Relaxed structures from a DFT study of these cases:
- dichlorobis(cyclopentadienyl)hafnium adsorbed on a full inhibitor layer of acetylacetone (enol) (bound by Hacac + NH2* → C5H7O2* + NH3; 3.4 per nm²) on amorphous Si3N4 with 4.3 NH2 and 4.3 NH per nm²
- the reaction [C5H7O2]* + HfCp2Cl2 → Cl* + [C5H7O2]Hf(C5H5)2Cl (HfCp2Cl2 = dichlorobis(cyclopentadienyl)hafnium) at a full inhibitor layer of acetylacetone (enol) (bound by Hacac + NH2* → C5H7O2* + NH3; 3.4 per nm²) on amorphous Si3N4 with 4.3 NH2 and 4.3 NH per nm²
- the reaction N-H* + HfCp2Cl2 → N-Hf(C5H5)2Cl* + HCl (HfCp2Cl2 = dichlorobis(cyclopentadienyl)hafnium) at a full inhibitor layer of acetylacetone (enol) (bound by Hacac + NH2* → C5H7O2* + NH3; 3.4 per nm²) on amorphous Si3N4 with 4.3 NH2 and 4.3 NH per nm²
- dichlorobis(cyclopentadienyl)hafnium adsorbed on a full inhibitor layer of acetylacetone (enol) (bound by Hacac + NH2* → C5H7O2* + NH3; 3.4 per nm²), less one molecule per cell, on amorphous Si3N4 with 4.3 NH2 and 4.3 NH per nm²
- the reaction N-H* + HfCp2Cl2 → N-Hf(C5H5)2Cl* + HCl (HfCp2Cl2 = dichlorobis(cyclopentadienyl)hafnium) at a full inhibitor layer of acetylacetone (enol) (bound by Hacac + NH2* → C5H7O2* + NH3; 3.4 per nm²), less one molecule per cell, on amorphous Si3N4 with 4.3 NH2 and 4.3 NH per nm²
- the reaction [C5H7O2]* + HfCp2Cl2 → Cl* + [C5H7O2]Hf(C5H5)2Cl (HfCp2Cl2 = dichlorobis(cyclopentadienyl)hafnium) at a full inhibitor layer of acetylacetone (enol) (bound by Hacac + NH2* → C5H7O2* + NH3; 3.4 per nm²), less one molecule per cell, on amorphous Si3N4 with 4.3 NH2 and 4.3 NH per nm²

They can include metastable forms and reference structures, such as a clean host or a free molecule. Learned potentials proposed many of the starting structures, and made any amorphous part.

A slab (C25Cl2H53HfN43O6Si31), relaxed in r2SCAN+rVV10 with the first 39 atoms held:
161
Lattice="10.7284 0 0 0.5929 10.8538 0 0 0 30" pbc="T T F"
H 2.188 4.547 6
H 5.754 2.33 6.18
H 10.494 4.261 6.169
H 3.997 7.335 6.398
H 6.981 8.052 6.418
H 3.483 2.948 6.589
H 6.258 10.457 6.727
H 5.228 4.859 6.786
Si 1.007 4.577 6.898
H 1.956 8.568 7.009
H 10.335 1.802 7.178
N 3.734 6.919 7.282
Si 5.192 1.868 7.478
N 3.711 2.662 7.536
N 8.811 6.255 7.483
H 2.967 10.382 7.474
N 5.474 0.144 7.553
H 8.732 0.884 7.606
H 11.187 8.916 7.608
N 0.959 6.191 7.706
Si 7.428 7.49 7.714
N 8.138 0.096 7.828
Si 4.791 5.75 7.882
Si 2.231 7.385 7.867
N 10.335 8.554 8.019
N 1.193 3.546 8.275
Si 10.277 6.88 8.401
N 3.258 10.443 8.433
Si 10.619 2.415 8.501
N 6.178 6.616 8.522
Si 6.697 0.455 8.707
N 6.376 2.136 8.839
Si 2.889 3.427 8.774
Si 9.291 9.658 8.783
Si 8.696 4.95 8.914
N 7.897 8.588 8.904
N 9.094 3.269 8.985
N 3.942 4.813 9.137
N 2.371 7.853 9.543
N 0.545 1.138 9.549
Si 2.263 0.795 9.614
Si 3.49 9.259 9.63
Si 7.501 3.025 9.842
N 9.784 5.975 9.79
N 7.274 4.738 9.892
N 3.061 2.27 10.01
N 4.985 8.624 10.005
Si 6.642 8.921 10.038
Si 6.426 6.196 10.217
N 7.105 10.533 10.337
N 9.648 10.54 10.301
Si 3.936 5.088 10.829
N 3.429 10.559 10.804
Si 10.53 0.27 10.88
Si 1.971 7.074 11.106
N 7.04 7.588 11.099
N 2.316 5.344 11.317
N 5.017 6.283 11.251
Si 10.022 5.765 11.447
N 7.799 2.449 11.455
Si 8.433 10.355 11.502
Si 3.66 2.447 11.63
N 4.641 3.785 11.602
Si 4.72 7.947 11.626
N 0.977 9.688 11.591
N 0.387 7.057 11.743
N 10.508 4.123 11.795
N 3.047 7.995 12.14
N 4.74 1.264 12.233
N 10.497 1.365 12.248
Si 9.43 2.772 12.288
Si 1.42 4.238 12.334
N 8.981 8.872 12.319
Si 4.385 10.705 12.256
Si 10.651 8.582 12.408
Si 6.462 1.752 12.545
H 5.146 3.968 12.469
N 8.703 6.024 12.525
Si 7.954 7.532 12.514
N 2.214 2.715 12.612
N 5.269 9.28 12.592
Si 2.147 9.367 12.828
N 7.391 0.372 12.898
Si 1.267 1.374 13.203
N 2.94 10.838 13.306
H 8.894 5.609 13.432
H 5.775 9.283 13.473
H 7.78 10.648 13.708
N 6.211 2.88 13.799
H 3.732 6.049 13.821
N 9.08 3.16 13.934
O 1.187 4.916 13.863
N 0.875 8.803 13.856
O 7.16 7.799 13.951
H 6.281 5.31 14.098
H 7.071 3.27 14.174
H 3.745 4.356 14.312
H 9.742 3.808 14.352
H 8.997 2.352 14.539
H 5.608 2.561 14.546
H 1.011 8.07 14.538
C 3.434 5.357 14.617
O 0.687 1.597 14.747
C 1.962 5.443 14.798
C 6.665 5.721 15.034
C 6.608 7.198 14.999
H 7.703 5.394 15.128
H 10.278 10.829 15.063
O 6.276 10.145 15.158
H 3.321 1.346 15.408
O 9.834 5.975 15.359
H 3.949 5.639 15.532
H 2.749 2.991 15.691
H 8.376 0.932 15.813
H 6.099 5.31 15.867
C 1.421 6.097 15.866
C 9.118 0.143 15.975
C 1.267 1.492 15.953
C 2.678 1.962 16.047
C 10.752 6.431 16.046
C 6.023 7.932 15.989
C 5.904 9.374 16.048
H 9.134 10.105 16.225
H 2.122 6.503 16.586
H 5.611 7.368 16.819
H 9.049 3.763 16.907
C 0.582 1.045 17.037
Cl 6.405 2.489 17.026
H 11.125 8.317 17.021
H 3.051 1.919 17.067
C 10.471 7.447 17.127
H 9.432 7.765 17.088
H 4.147 9.897 17.125
C 9.958 0.514 17.168
C 5.232 9.937 17.276
H 4.934 0.124 17.393
H 7.776 6.026 17.545
C 8.913 4.151 17.905
H 1.111 1.101 17.983
H 10.676 7.008 18.108
C 8.238 5.341 18.238
H 5.46 9.362 18.175
O 9.497 0.348 18.301
Cl 5.097 5.13 19.036
C 9.327 3.523 19.103
H 6.949 0.347 19.195
H 9.832 2.57 19.171
Hf 6.853 3.473 19.171
H 4.463 1.406 19.337
C 8.26 5.477 19.649
C 6.6 1.091 19.895
C 5.301 1.657 19.969
C 8.94 4.362 20.182
H 7.811 6.281 20.212
C 7.406 1.734 20.854
H 8.45 1.526 21.028
C 5.306 2.641 20.977
H 4.476 3.272 21.248
H 9.126 4.173 21.227
C 6.612 2.711 21.515
H 6.936 3.37 22.306

A slab (C25Cl2H53HfN43O6Si31), relaxed in r2SCAN+rVV10 with the first 39 atoms held:
161
Lattice="10.7284 0 0 0.5929 10.8538 0 0 0 30" pbc="T T F"
H 2.188 4.547 6
H 5.754 2.33 6.18
H 10.494 4.261 6.169
H 3.997 7.335 6.398
H 6.981 8.052 6.417
H 3.483 2.948 6.589
H 6.258 10.457 6.727
H 5.228 4.859 6.786
Si 1.007 4.577 6.898
H 1.956 8.568 7.009
H 10.335 1.802 7.178
N 3.734 6.919 7.282
Si 5.192 1.868 7.478
N 3.711 2.662 7.536
N 8.811 6.255 7.483
H 2.967 10.382 7.474
N 5.474 0.144 7.553
H 8.732 0.884 7.606
H 11.187 8.916 7.608
N 0.959 6.191 7.706
Si 7.428 7.49 7.714
N 8.138 0.096 7.828
Si 4.791 5.75 7.882
Si 2.231 7.385 7.867
N 10.335 8.554 8.019
N 1.193 3.546 8.275
Si 10.277 6.88 8.401
N 3.258 10.443 8.433
Si 10.619 2.415 8.501
N 6.178 6.616 8.522
Si 6.697 0.455 8.707
N 6.376 2.136 8.839
Si 2.889 3.427 8.774
Si 9.291 9.658 8.783
Si 8.696 4.95 8.914
N 7.897 8.588 8.904
N 9.094 3.269 8.985
N 3.942 4.813 9.137
N 2.371 7.853 9.543
Si 2.256 0.796 9.611
N 0.534 1.131 9.556
Si 3.485 9.263 9.633
Si 7.502 3.027 9.839
N 9.796 5.963 9.789
N 7.275 4.739 9.893
N 3.062 2.267 10.003
N 4.986 8.642 10.01
Si 6.645 8.919 10.039
Si 6.426 6.199 10.214
N 7.108 10.531 10.346
N 9.651 10.506 10.323
Si 3.932 5.095 10.825
N 3.42 10.566 10.801
Si 10.531 0.258 10.901
Si 1.963 7.077 11.108
N 7.05 7.586 11.09
N 5.012 6.294 11.235
N 2.312 5.347 11.318
N 7.804 2.454 11.453
Si 10.025 5.76 11.455
Si 8.427 10.337 11.52
Si 3.664 2.448 11.618
N 4.649 3.786 11.583
Si 4.704 7.955 11.62
N 0.969 9.688 11.646
N 11.103 7.062 11.741
N 10.52 4.125 11.818
N 3.038 7.995 12.137
N 4.746 1.265 12.225
Si 4.388 10.698 12.244
N 10.502 1.366 12.259
Si 9.442 2.772 12.296
Si 1.434 4.238 12.354
Si 10.647 8.569 12.443
N 8.959 8.861 12.393
Si 6.46 1.774 12.531
H 5.135 3.984 12.456
N 8.721 6.035 12.536
Si 7.914 7.515 12.534
N 2.225 2.709 12.598
N 5.29 9.278 12.598
N 7.394 0.394 12.904
Si 2.155 9.349 12.876
Si 1.283 1.372 13.207
H 8.544 5.317 13.231
N 2.956 10.832 13.307
H 3.687 6.076 13.592
H 5.234 9.035 13.594
H 7.819 10.677 13.723
N 6.21 2.922 13.781
N 9.058 3.205 13.921
O 1.253 4.874 13.912
O 6.965 7.562 13.921
N 0.881 8.763 13.892
H 7.065 3.374 14.094
H 3.892 4.4 14.128
H 9.783 3.711 14.429
C 3.551 5.394 14.432
H 8.769 2.428 14.504
H 5.68 2.572 14.571
H 1.018 8.06 14.607
O 0.751 1.607 14.761
C 2.121 5.316 14.818
H 10.151 10.826 14.781
O 4.36 8.326 15.034
H 9.394 8.271 14.953
C 7.332 7.796 15.192
H 3.415 1.66 15.263
H 4.164 5.746 15.256
H 9.069 6.565 15.257
C 8.766 7.581 15.522
C 9.286 0.085 15.831
C 1.423 1.268 15.887
H 6.134 4.266 15.899
H 9.081 1.144 16.004
H 2.59 3.027 16.017
C 2.733 1.944 16.072
C 1.718 5.675 16.071
C 5.018 8.387 16.076
H 8.982 10.363 16.053
O 10.255 4.768 16.212
C 6.45 8.179 16.156
H 8.967 7.756 16.576
C 0.431 5.462 16.689
H 2.478 6.138 16.689
C 11.001 10.482 16.722
C 0.925 0.383 16.778
Cl 6.143 1.442 16.892
C 6.128 4.605 16.922
H 3.195 1.683 17.022
H 6.883 8.296 17.142
H 3.256 8.774 17.233
H 8.265 5.107 17.252
C 4.331 8.685 17.384
H 4.008 4.298 17.537
O 10.849 9.507 17.457
H 1.547 0.155 17.635
C 7.256 5.053 17.641
H 9.592 2.619 17.807
C 5.005 4.636 17.777
H 4.722 9.62 17.799
H 0.441 7.209 17.948
C 10.99 6.133 18.033
H 4.55 7.9 18.115
H 8.364 0.294 18.443
H 9.988 5.963 18.42
C 9.033 2.406 18.708
Hf 6.598 2.934 18.741
H 0.995 5.737 18.742
C 6.813 5.404 18.948
C 8.394 1.185 19.049
C 5.429 5.147 19.027
H 7.423 5.807 19.742
C 8.835 3.306 19.78
H 9.225 4.309 19.834
H 4.809 5.269 19.902
Cl 4.736 2.254 20.099
C 7.772 1.349 20.298
H 7.166 0.617 20.808
C 8.03 2.671 20.75
H 7.677 3.104 21.674

A slab (C15H43N43O6Si31), relaxed in r2SCAN+rVV10 with the first 39 atoms held:
138
Lattice="10.7284 0 0 0.5929 10.8538 0 0 0 27.5" pbc="T T F"
H 2.188 4.547 6
H 5.754 2.33 6.18
H 10.494 4.261 6.169
H 3.997 7.335 6.398
H 6.981 8.052 6.417
H 3.483 2.948 6.589
H 6.258 10.457 6.727
H 5.228 4.859 6.786
Si 1.007 4.577 6.898
H 1.956 8.568 7.009
H 10.335 1.802 7.178
N 3.734 6.919 7.282
Si 5.192 1.868 7.478
N 3.711 2.662 7.536
N 8.811 6.255 7.483
H 2.967 10.382 7.474
N 5.474 0.144 7.553
H 8.732 0.884 7.605
H 11.187 8.916 7.608
N 0.959 6.191 7.706
Si 7.428 7.49 7.714
N 8.138 0.096 7.828
Si 4.791 5.75 7.882
Si 2.231 7.385 7.867
N 10.335 8.554 8.019
N 1.193 3.546 8.275
Si 10.277 6.88 8.401
N 3.258 10.443 8.433
Si 10.619 2.415 8.501
N 6.178 6.616 8.522
Si 6.697 0.455 8.707
N 6.376 2.136 8.839
Si 2.889 3.427 8.774
Si 9.291 9.658 8.783
Si 8.696 4.95 8.914
N 7.897 8.588 8.904
N 9.094 3.269 8.985
N 3.942 4.813 9.137
N 2.371 7.853 9.543
Si 2.257 0.797 9.61
N 0.536 1.132 9.556
Si 3.485 9.263 9.632
Si 7.501 3.026 9.841
N 9.794 5.966 9.79
N 7.275 4.738 9.894
N 3.065 2.266 10.002
N 4.986 8.641 10.011
Si 6.645 8.918 10.039
Si 6.426 6.198 10.215
N 7.106 10.53 10.346
N 9.652 10.51 10.321
Si 3.931 5.097 10.825
N 3.423 10.568 10.799
Si 10.535 0.257 10.901
Si 1.961 7.078 11.109
N 7.053 7.585 11.087
N 5.013 6.294 11.238
N 2.312 5.347 11.315
N 7.802 2.45 11.454
Si 10.022 5.76 11.456
Si 8.427 10.34 11.516
Si 3.666 2.449 11.617
N 4.651 3.787 11.58
Si 4.7 7.954 11.621
N 0.972 9.684 11.638
N 11.102 7.062 11.743
N 10.517 4.123 11.811
N 3.036 7.993 12.141
N 4.747 1.268 12.235
Si 4.39 10.698 12.241
N 10.507 1.363 12.262
Si 9.444 2.77 12.296
H 5.154 3.993 12.44
Si 1.431 4.24 12.35
Si 10.645 8.572 12.442
N 8.957 8.864 12.387
Si 6.465 1.775 12.544
N 8.718 6.034 12.54
Si 7.914 7.516 12.531
N 2.228 2.712 12.593
N 5.29 9.277 12.598
N 7.4 0.393 12.905
Si 2.153 9.349 12.876
Si 1.288 1.374 13.206
H 8.564 5.332 13.255
N 2.959 10.83 13.303
H 5.22 9.031 13.593
H 7.82 10.664 13.713
N 6.214 2.907 13.803
H 3.708 6.079 13.756
N 9.052 3.183 13.912
O 1.242 4.883 13.895
O 6.957 7.566 13.914
N 0.872 8.781 13.892
H 3.845 4.347 14.092
H 7.026 3.391 14.169
H 9.735 3.732 14.437
H 8.772 2.406 14.496
H 5.517 2.705 14.503
C 3.533 5.307 14.509
H 0.995 8.097 14.628
O 0.807 1.621 14.778
H 9.475 0.103 14.917
C 2.09 5.238 14.858
O 4.321 8.265 14.994
H 9.301 8.466 14.984
H 3.478 1.626 15.12
H 9.147 6.722 15.214
C 7.3 7.781 15.191
H 4.143 5.532 15.381
C 8.746 7.691 15.52
C 1.524 1.223 15.859
C 9.322 0.211 15.993
C 2.867 1.855 16
O 10.113 4.818 16.023
H 2.751 2.941 16.054
C 1.648 5.525 16.113
C 4.944 8.211 16.057
H 9.241 1.279 16.208
C 6.38 8.054 16.162
H 9.005 10.547 16.295
C 0.302 5.372 16.629
H 8.932 7.834 16.582
C 1.044 0.329 16.747
C 11.085 10.48 16.741
H 2.396 5.887 16.807
H 3.38 1.501 16.893
H 6.792 8.141 17.16
H 3.134 8.463 17.183
C 4.197 8.314 17.365
O 10.957 9.45 17.397
H 1.707 0.037 17.552
C 10.801 5.941 18.007
H 10.979 7.021 17.997
H 4.354 7.41 17.961
H 4.589 9.144 17.96
H 9.782 5.736 18.329
H 0.778 5.508 18.721

A slab (C25ClH52HfN43O6Si31), relaxed in r2SCAN+rVV10 with the first 39 atoms held:
159
Lattice="10.7284 0 0 0.5929 10.8538 0 0 0 30" pbc="T T F"
H 2.188 4.547 6
H 5.754 2.33 6.18
H 10.494 4.261 6.169
H 3.997 7.335 6.398
H 6.981 8.052 6.417
H 3.483 2.948 6.589
H 6.258 10.457 6.727
H 5.228 4.859 6.786
Si 1.007 4.577 6.898
H 1.956 8.568 7.009
H 10.335 1.802 7.178
N 3.734 6.919 7.282
Si 5.192 1.868 7.478
N 3.711 2.662 7.536
N 8.811 6.255 7.483
H 2.967 10.382 7.474
N 5.474 0.144 7.553
H 8.732 0.884 7.606
H 11.187 8.916 7.608
N 0.959 6.191 7.706
Si 7.428 7.49 7.714
N 8.138 0.096 7.828
Si 4.791 5.75 7.882
Si 2.231 7.385 7.867
N 10.335 8.554 8.019
N 1.193 3.546 8.275
Si 10.277 6.88 8.401
N 3.258 10.443 8.433
Si 10.619 2.415 8.501
N 6.178 6.616 8.522
Si 6.697 0.455 8.707
N 6.376 2.136 8.839
Si 2.889 3.427 8.774
Si 9.291 9.658 8.783
Si 8.696 4.95 8.914
N 7.897 8.588 8.904
N 9.094 3.269 8.985
N 3.942 4.813 9.137
N 2.371 7.853 9.543
Si 2.27 0.804 9.619
N 0.546 1.142 9.553
Si 3.486 9.264 9.634
N 9.785 5.964 9.78
Si 7.485 3.028 9.87
N 7.272 4.741 9.89
N 3.061 2.288 10.04
N 4.987 8.638 10.006
Si 6.643 8.922 10.033
Si 6.427 6.199 10.21
N 7.095 10.535 10.349
N 9.64 10.538 10.307
Si 3.944 5.077 10.82
N 3.45 10.574 10.8
Si 10.526 0.276 10.884
Si 1.977 7.057 11.081
N 7.033 7.591 11.089
N 5.016 6.281 11.228
N 2.322 5.329 11.277
Si 10.033 5.765 11.437
N 7.764 2.508 11.519
Si 8.418 10.355 11.505
N 4.647 3.781 11.642
Si 4.714 7.947 11.611
N 0.978 9.697 11.587
Si 3.651 2.44 11.682
N 11.112 7.065 11.675
N 10.544 4.134 11.787
N 3.043 7.98 12.113
N 4.748 1.27 12.297
N 10.483 1.37 12.253
Si 9.446 2.798 12.265
Si 1.443 4.255 12.341
N 8.966 8.868 12.34
Si 4.394 10.696 12.261
Si 10.65 8.569 12.364
H 5.043 4.069 12.53
N 8.738 6.054 12.526
Si 7.923 7.528 12.513
N 5.267 9.259 12.626
Si 6.455 1.793 12.724
N 2.194 2.705 12.677
Si 2.15 9.335 12.822
N 7.396 0.373 12.903
H 8.589 5.333 13.227
Si 1.237 1.332 13.25
H 3.858 5.963 13.341
N 2.94 10.812 13.293
H 5.173 9.002 13.616
O 1.321 5.073 13.812
N 0.875 8.716 13.802
H 8.168 10.767 13.779
N 9.112 3.327 13.851
O 6.952 7.56 13.891
H 6.895 3.529 14.102
H 3.876 4.374 14.141
N 6.311 2.697 14.207
H 9.831 3.844 14.344
C 3.658 5.438 14.271
H 8.624 2.701 14.468
H 1.02 7.967 14.466
C 2.232 5.578 14.644
H 6.348 10.676 14.586
O 0.617 1.259 14.806
H 9.387 7.268 14.915
H 4.311 5.826 15.04
H 9.018 8.983 15.029
C 7.314 7.756 15.164
O 4.34 8.285 15.156
H 3.44 0.886 15.314
H 2.38 3.117 15.427
C 8.753 7.995 15.419
C 5.509 0.147 15.584
H 0.747 3.751 15.591
H 10.998 9.834 15.595
H 8.189 4.695 15.683
C 1.872 6.114 15.845
O 10.299 5.606 15.863
C 4.275 0.708 15.972
C 0.911 1.728 16.038
C 1.477 3.079 16.036
H 9.165 2.186 16.153
C 6.425 7.819 16.193
C 5 8.062 16.173
H 1.824 9.548 16.266
Hf 6.065 2.465 16.356
C 7.966 4.06 16.521
C 0.576 6.001 16.458
H 2.684 6.477 16.455
H 8.973 7.971 16.483
C 0.769 9.617 16.539
C 6.337 0.053 16.723
C 8.466 2.743 16.752
H 7.938 10.517 16.765
H 11.133 8.674 16.937
H 1.722 3.421 17.035
Cl 4.323 4.01 17.039
C 0.57 1.143 17.211
H 6.885 7.889 17.171
C 4.32 0.928 17.366
C 4.353 8.106 17.537
H 3.326 8.453 17.462
C 11.251 10.724 17.494
C 7.173 4.409 17.618
H 6.626 5.33 17.722
C 5.589 0.533 17.833
C 0.499 6.268 17.944
H 3.53 1.36 17.959
C 7.98 2.307 18.003
H 4.374 7.107 17.987
H 0.698 1.776 18.082
H 10.256 6.687 18.205
H 4.914 8.769 18.198
H 1.3 6.91 18.309
H 8.23 1.363 18.464
C 7.145 3.316 18.519
H 0.581 5.303 18.453
O 10.553 10.577 18.497
H 5.933 0.582 18.854
H 6.582 3.273 19.44

A slab (C15H43N43O6Si31), relaxed in r2SCAN+rVV10 with the first 39 atoms held:
138
Lattice="10.7284 0 0 0.5929 10.8538 0 0 0 27.5" pbc="T T F"
H 2.188 4.547 6
H 5.754 2.33 6.18
H 10.494 4.261 6.169
H 3.997 7.335 6.398
H 6.981 8.052 6.417
H 3.483 2.948 6.589
H 6.258 10.457 6.727
H 5.228 4.859 6.786
Si 1.007 4.577 6.898
H 1.956 8.568 7.009
H 10.335 1.802 7.178
N 3.734 6.919 7.282
Si 5.192 1.868 7.478
N 3.711 2.662 7.536
N 8.811 6.255 7.483
H 2.967 10.382 7.474
N 5.474 0.144 7.553
H 8.732 0.884 7.605
H 11.187 8.916 7.608
N 0.959 6.191 7.706
Si 7.428 7.49 7.714
N 8.138 0.096 7.828
Si 4.791 5.75 7.882
Si 2.231 7.385 7.867
N 10.335 8.554 8.019
N 1.193 3.546 8.275
Si 10.277 6.88 8.401
N 3.258 10.443 8.433
Si 10.619 2.415 8.501
N 6.178 6.616 8.522
Si 6.697 0.455 8.707
N 6.376 2.136 8.839
Si 2.889 3.427 8.774
Si 9.291 9.658 8.783
Si 8.696 4.95 8.914
N 7.897 8.588 8.904
N 9.094 3.269 8.985
N 3.942 4.813 9.137
N 2.371 7.853 9.543
Si 2.259 0.795 9.613
N 0.539 1.132 9.552
Si 3.485 9.262 9.633
Si 7.5 3.027 9.842
N 9.793 5.968 9.79
N 7.275 4.742 9.894
N 3.066 2.267 10.004
N 4.981 8.631 10.005
Si 6.638 8.926 10.034
Si 6.424 6.2 10.213
N 7.107 10.534 10.339
N 9.651 10.512 10.311
Si 3.939 5.089 10.827
N 3.417 10.562 10.808
Si 10.53 0.258 10.891
Si 1.969 7.077 11.106
N 7.029 7.595 11.095
N 5.016 6.286 11.247
N 2.321 5.347 11.316
N 7.798 2.461 11.455
Si 10.034 5.756 11.453
Si 8.432 10.334 11.509
Si 3.673 2.444 11.618
N 4.656 3.784 11.594
Si 4.725 7.952 11.627
N 0.965 9.68 11.622
N 0.385 7.055 11.746
N 10.525 4.12 11.807
N 3.047 7.997 12.14
N 4.747 1.262 12.232
N 10.505 1.361 12.251
Si 9.439 2.765 12.298
Si 1.437 4.236 12.34
Si 4.381 10.705 12.257
Si 10.645 8.567 12.438
N 8.965 8.847 12.359
Si 6.474 1.754 12.545
H 5.14 3.981 12.467
N 8.733 6.034 12.543
Si 7.927 7.509 12.518
N 2.23 2.71 12.594
N 5.267 9.285 12.594
N 7.416 0.381 12.887
Si 2.143 9.357 12.851
Si 1.275 1.379 13.196
H 8.528 5.298 13.208
N 2.936 10.835 13.314
H 5.735 9.275 13.498
H 3.686 6.142 13.638
H 7.847 10.689 13.725
N 6.215 2.859 13.837
N 9.063 3.185 13.915
O 1.272 4.885 13.894
O 6.984 7.638 13.885
N 0.878 8.769 13.881
H 7.09 3.224 14.209
H 3.925 4.512 14.264
H 9.729 3.817 14.357
C 3.524 5.5 14.507
H 8.946 2.406 14.563
H 5.645 2.466 14.577
H 6.38 5.261 14.594
H 1.002 8.037 14.568
O 0.725 1.694 14.734
C 2.069 5.417 14.805
H 3.174 2.644 15.096
O 6.426 10.153 15.07
C 6.937 7.226 15.152
H 8.003 5.389 15.294
C 6.976 5.758 15.36
H 4.072 5.909 15.354
H 3.224 0.982 15.64
O 10.035 5.216 15.842
C 1.334 1.922 15.891
C 2.826 1.972 15.884
C 1.566 5.909 15.975
C 6.736 9.548 16.101
C 6.834 8.106 16.187
H 6.601 5.489 16.348
O 9.106 1.609 16.361
C 10.91 5.879 16.393
H 2.274 6.392 16.637
H 3.215 2.299 16.846
C 0.615 2.106 17.031
H 7.386 0.019 17.18
C 9.905 2.006 17.205
H 6.849 7.671 17.178
C 7.031 10.347 17.344
H 10.768 7.788 17.367
H 5.672 0.26 17.469
C 10.567 6.737 17.592
H 9.516 6.615 17.842
H 1.188 2.356 17.916
H 7.104 9.738 18.244
H 0.46 6.47 18.451
H 8.323 2.296 18.623
C 9.402 2.425 18.573
H 9.653 3.474 18.753
H 9.883 1.839 19.36

A slab (C25Cl2H53HfN43O6Si31), relaxed in r2SCAN+rVV10 with the first 39 atoms held:
161
Lattice="10.7284 0 0 0.5929 10.8538 0 0 0 30" pbc="T T F"
H 2.188 4.547 6
H 5.754 2.33 6.18
H 10.494 4.261 6.169
H 3.997 7.335 6.398
H 6.981 8.052 6.417
H 3.483 2.948 6.589
H 6.258 10.457 6.727
H 5.228 4.859 6.786
Si 1.007 4.577 6.898
H 1.956 8.568 7.009
H 10.335 1.802 7.178
N 3.734 6.919 7.282
Si 5.192 1.868 7.478
N 3.711 2.662 7.536
N 8.811 6.255 7.483
H 2.967 10.382 7.474
N 5.474 0.144 7.553
H 8.732 0.884 7.606
H 11.187 8.916 7.608
N 0.959 6.191 7.706
Si 7.428 7.49 7.714
N 8.138 0.096 7.828
Si 4.791 5.75 7.882
Si 2.231 7.385 7.867
N 10.335 8.554 8.019
N 1.193 3.546 8.275
Si 10.277 6.88 8.401
N 3.258 10.443 8.433
Si 10.619 2.415 8.501
N 6.178 6.616 8.522
Si 6.697 0.455 8.707
N 6.376 2.136 8.839
Si 2.889 3.427 8.774
Si 9.291 9.658 8.783
Si 8.696 4.95 8.914
N 7.897 8.588 8.904
N 9.094 3.269 8.985
N 3.942 4.813 9.137
N 2.371 7.853 9.543
Si 2.256 0.798 9.614
N 0.534 1.129 9.553
Si 3.485 9.263 9.633
Si 7.502 3.025 9.844
N 9.796 5.965 9.783
N 7.271 4.736 9.884
N 3.066 2.267 10.007
N 4.983 8.643 10.024
Si 6.644 8.92 10.037
Si 6.425 6.192 10.21
N 7.104 10.531 10.35
N 9.645 10.5 10.321
Si 3.936 5.092 10.827
N 3.418 10.564 10.807
Si 10.524 0.256 10.896
Si 1.964 7.075 11.106
N 7.054 7.58 11.078
N 5.013 6.293 11.237
N 2.318 5.349 11.313
Si 10.044 5.74 11.438
N 7.798 2.454 11.455
Si 8.422 10.326 11.522
Si 3.672 2.452 11.625
N 4.653 3.791 11.596
Si 4.703 7.946 11.627
N 0.958 9.676 11.629
N 11.107 7.055 11.739
N 10.533 4.105 11.782
N 3.037 7.998 12.146
N 4.747 1.267 12.245
N 10.504 1.357 12.256
Si 9.443 2.771 12.307
Si 1.435 4.237 12.341
Si 4.38 10.711 12.251
Si 10.636 8.559 12.444
N 8.95 8.845 12.388
H 5.157 3.992 12.46
N 8.72 5.988 12.491
Si 7.94 7.474 12.5
Si 6.477 1.774 12.561
N 2.232 2.712 12.599
N 5.275 9.282 12.602
N 7.387 0.371 12.899
Si 2.131 9.359 12.857
Si 1.275 1.386 13.202
H 8.707 5.429 13.336
N 2.94 10.832 13.314
H 5.537 9.147 13.571
H 3.59 6.199 13.667
N 6.237 2.902 13.822
H 8.042 10.758 13.792
N 9.079 3.169 13.925
O 1.224 4.901 13.866
N 0.867 8.771 13.887
H 7.103 3.306 14.182
H 9.664 3.888 14.348
H 3.892 4.571 14.259
Cl 6.883 7.342 14.297
C 3.455 5.538 14.527
H 9.026 2.403 14.597
H 5.6 2.651 14.566
H 0.971 8.058 14.598
O 0.737 1.695 14.737
C 2.001 5.407 14.818
H 3.301 1.206 15.309
H 3.988 5.952 15.379
H 3.353 8.27 15.406
H 3.058 2.936 15.466
O 9.877 5.441 15.636
H 6.062 5.036 15.778
C 1.341 1.776 15.921
C 2.819 1.972 15.922
H 3.637 9.939 15.935
C 1.472 5.795 16.011
H 8.948 8.827 16.056
O 9.12 1.449 16.265
C 3.568 8.908 16.269
C 10.799 5.729 16.401
H 5.93 10.19 16.481
H 8.35 10.4 16.619
H 2.172 6.172 16.749
C 6.01 4.58 16.756
H 3.227 1.951 16.93
C 4.821 8.416 16.914
C 5.975 9.201 16.917
C 8.49 9.358 16.899
H 2.731 8.793 16.96
C 0.621 1.71 17.07
C 9.914 1.511 17.201
H 8.156 4.315 17.242
H 3.824 4.555 17.211
O 4.786 7.21 17.346
C 7.22 8.665 17.251
C 7.123 4.204 17.541
C 4.836 4.325 17.506
H 9.19 9.289 17.734
O 7.343 7.521 17.815
C 10.507 6.018 17.851
H 1.185 1.784 17.992
H 9.51 6.438 17.967
H 0.524 6.669 18.307
H 10.531 5.072 18.403
H 8.352 1.172 18.63
C 9.419 1.38 18.624
Hf 6.035 6.156 18.69
C 6.635 3.701 18.771
C 5.226 3.774 18.752
H 9.96 0.591 19.154
H 9.61 2.309 19.17
H 1.932 8.224 19.159
H 7.235 3.373 19.604
H 4.562 3.486 19.554
C 2.856 7.864 19.592
H 2.517 5.686 19.733
H 4.041 9.738 19.795
C 3.161 6.543 19.881
C 3.972 8.666 19.925
Cl 7.739 6.103 20.424
C 4.491 6.493 20.416
C 4.975 7.85 20.45
H 5.891 8.179 20.918
H 4.857 5.707 21.072
